Relaxed crystal structures

LiAgC2 (P-6m2), relaxed in r2SCAN:
{"group": "P-6m2", "cell": {"a": 3.774, "c": 5.316}, "sites": [["Li", "1a", 0, 0, 0], ["Ag", "1d", "1/3", "2/3", 0.5], ["C", "2h", "1/3", "2/3", 0.1165]]}

AgC (P-6m2), relaxed in r2SCAN:
{"group": "P-6m2", "cell": {"a": 4.073, "c": 5.321}, "sites": [["Ag", "1a", 0, 0, 0], ["Ag", "1d", "1/3", "2/3", 0.5], ["C", "2h", "1/3", "2/3", 0.1182]]}

Li3AgC4 (R32), relaxed in r2SCAN:
{"group": "R32", "cell": {"a": 6.075, "c": 9.927}, "sites": [["Ag", "3a", 0, 0, 0], ["C", "6c", 0, 0, 0.2055], ["C", "6c", 0, 0, 0.3308], ["Li", "9e", 0.2543, 0, 0.5]]}

Li3AgC4 (C2/m), relaxed in r2SCAN:
{"group": "C2/m", "cell": {"a": 6.322, "b": 5.745, "c": 6.402, "beta": 104.79}, "sites": [["Ag", "2a", 0, 0, 0], ["Li", "2b", 0, 0.5, 0], ["Li", "4h", 0, 0.2663, 0.5], ["C", "4i", 0.8197, 0, 0.2232], ["C", "4i", 0.6946, 0, 0.3453]]}

LiMgAgC4 (P2/c), relaxed in r2SCAN:
{"group": "P2/c", "cell": {"a": 6.251, "b": 6.119, "c": 6.614, "beta": 107.21}, "sites": [["Ag", "2e", 0, 0.2066, 0.25], ["Li", "2e", 0, 0.6432, 0.25], ["Mg", "2f", 0.5, 0.9889, 0.25], ["C", "4g", 0.202, 0.2191, 0.0558], ["C", "4g", 0.314, 0.1773, 0.9333]]}

LiMgAgC4 (C2), relaxed in r2SCAN:
{"group": "C2", "cell": {"a": 6.079, "b": 5.69, "c": 6.264, "beta": 105.89}, "sites": [["Ag", "2a", 0, 0, 0], ["Li", "2a", 0, 0.5387, 0], ["Mg", "2b", 0, 0.0545, 0.5], ["C", "4c", 0.8026, -0.1638, 0.192], ["C", "4c", 0.693, 0.7617, 0.3202]]}

LiCaAgC4 (C2), relaxed in r2SCAN:
{"group": "C2", "cell": {"a": 6.418, "b": 5.648, "c": 6.801, "beta": 109.66}, "sites": [["Ag", "2a", 0, 0, 0], ["Li", "2a", 0, 0.5353, 0], ["Ca", "2b", 0, 0.0978, 0.5], ["C", "4c", 0.8147, 0.8322, 0.17], ["C", "4c", 0.7031, 0.7843, 0.2847]]}

LiCaAgC4 (P1), relaxed in r2SCAN:
{"group": "P1", "cell": {"a": 4.064, "b": 4.179, "c": 6.561, "alpha": 96.03, "beta": 101.66, "gamma": 94.15}, "sites": [["Li", "1a", 0, 0, 0], ["Ca", "1a", 0.7779, 0.533, 0.4993], ["Ag", "1a", 0.4763, 0.5139, 0.9108], ["C", "1a", 0.1245, 0.1021, 0.6548], ["C", "1a", 0.221, 0.4963, 0.2433], ["C", "1a", 0.3163, 0.9139, 0.7459], ["C", "1a", 0.9533, 0.5051, 0.1117]]}

LiSrAgC4 (P1), relaxed in r2SCAN:
{"group": "P1", "cell": {"a": 4.098, "b": 4.358, "c": 6.632, "alpha": 98.15, "beta": 99.17, "gamma": 99.44}, "sites": [["Li", "1a", 0, 0, 0], ["Sr", "1a", 0.7285, 0.4215, 0.5327], ["Ag", "1a", 0.4671, 0.5691, 0.9807], ["C", "1a", 0.1695, 0.0494, 0.6792], ["C", "1a", 0.1779, 0.4326, 0.2478], ["C", "1a", 0.337, 0.8746, 0.7682], ["C", "1a", 0.9495, 0.5128, 0.1275]]}

LiMg2AgC6 (P-1), relaxed in r2SCAN:
{"group": "P-1", "cell": {"a": 4.005, "b": 4.051, "c": 18.901, "alpha": 90.89, "beta": 93.73, "gamma": 88.08}, "sites": [["Mg", "2i", 0.0593, 0.5804, 0.0824], ["Mg", "2i", 0.3951, 0.9427, 0.4174], ["Ag", "2i", 0.2376, 0.9073, 0.2304], ["Li", "2i", 0.7891, 0.3808, 0.2713], ["C", "2i", 0.5411, 0.6347, 0.1419], ["C", "2i", 0.7724, 0.7412, 0.1832], ["C", "2i", 0.316, 0.2545, 0.3136], ["C", "2i", 0.3525, 0.4796, 0.3588], ["C", "2i", 0.0132, 0.1185, 0.0213], ["C", "2i", 0.8772, 0.984, 0.4784]]}

LiCaAgC4 (Cm), relaxed in r2SCAN:
{"group": "Cm", "cell": {"a": 6.785, "b": 3.867, "c": 9.483, "beta": 107.69}, "sites": [["Ag", "2a", 0, 0, 0], ["Ca", "2a", -0.0079, 0, 0.5483], ["Li", "2a", 0.5067, 0, 0.2433], ["C", "2a", 0.1586, 0, 0.2213], ["C", "2a", 0.2461, 0, 0.3577], ["C", "2a", 0.8154, 0, 0.7871], ["C", "2a", 0.7055, 0, 0.656]]}

LiCaAgC4 (Cm), relaxed in r2SCAN:
{"group": "Cm", "cell": {"a": 7.282, "b": 3.777, "c": 9.332, "beta": 128.9}, "sites": [["Ag", "2a", 0, 0, 0], ["Ca", "2a", -0.0283, 0, 0.6178], ["Li", "2a", 0.4296, 0.5, 0.2391], ["C", "2a", 0.2919, 0, 0.3001], ["C", "2a", 0.51, 0, 0.4284], ["C", "2a", 0.6438, 0, 0.913], ["C", "2a", 0.9216, 0.5, 0.7934]]}

LiMgAgC4 (Cm), relaxed in r2SCAN:
{"group": "Cm", "cell": {"a": 6.74, "b": 3.739, "c": 9.877, "beta": 117.71}, "sites": [["Ag", "2a", 0, -0.5, 0], ["Mg", "2a", 0.805, 0, 0.6145], ["Li", "2a", 0.4436, 0.5, 0.2835], ["C", "2a", 0.083, -0.5, 0.2272], ["C", "2a", 0.6624, 0, 0.3685], ["C", "2a", 0.4961, 0, 0.7913], ["C", "2a", 0.5367, 0, 0.6805]]}

LiMg2AgC6 (Cm), relaxed in r2SCAN:
{"group": "Cm", "cell": {"a": 6.807, "b": 3.769, "c": 12.215, "beta": 98.76}, "sites": [["Ag", "2a", 0, 0, 0], ["Li", "2a", 0.299, 0, 0.2032], ["Mg", "2a", -0.0076, 0, 0.4433], ["Mg", "2a", 0.5112, 0, 0.7305], ["C", "2a", 0.9665, 0, 0.1635], ["C", "2a", 0.9744, 0, 0.2657], ["C", "2a", 0.6965, 0, 0.4918], ["C", "2a", 0.5847, 0, 0.5636], ["C", "2a", 0.2171, 0, 0.7781], ["C", "2a", 0.112, 0, 0.8531]]}

LiMg2AgC6 (P1), relaxed in r2SCAN:
{"group": "P1", "cell": {"a": 3.801, "b": 3.779, "c": 12.312, "alpha": 90.03, "beta": 87.73, "gamma": 117.51}, "sites": [["Mg", "1a", 0, 0, 0], ["Mg", "1a", 0.9323, 0.415, 0.2938], ["Ag", "1a", 0.2549, 0.2646, 0.5654], ["Li", "1a", 0.4438, 0.743, 0.7775], ["C", "1a", 0.3646, 0.68, 0.0433], ["C", "1a", 0.1263, 0.5408, 0.123], ["C", "1a", 0.6169, 0.7846, 0.3387], ["C", "1a", 0.4571, 0.5488, 0.4173], ["C", "1a", 0.1248, 0.103, 0.726], ["C", "1a", 0.0803, 0.0591, 0.8263]]}
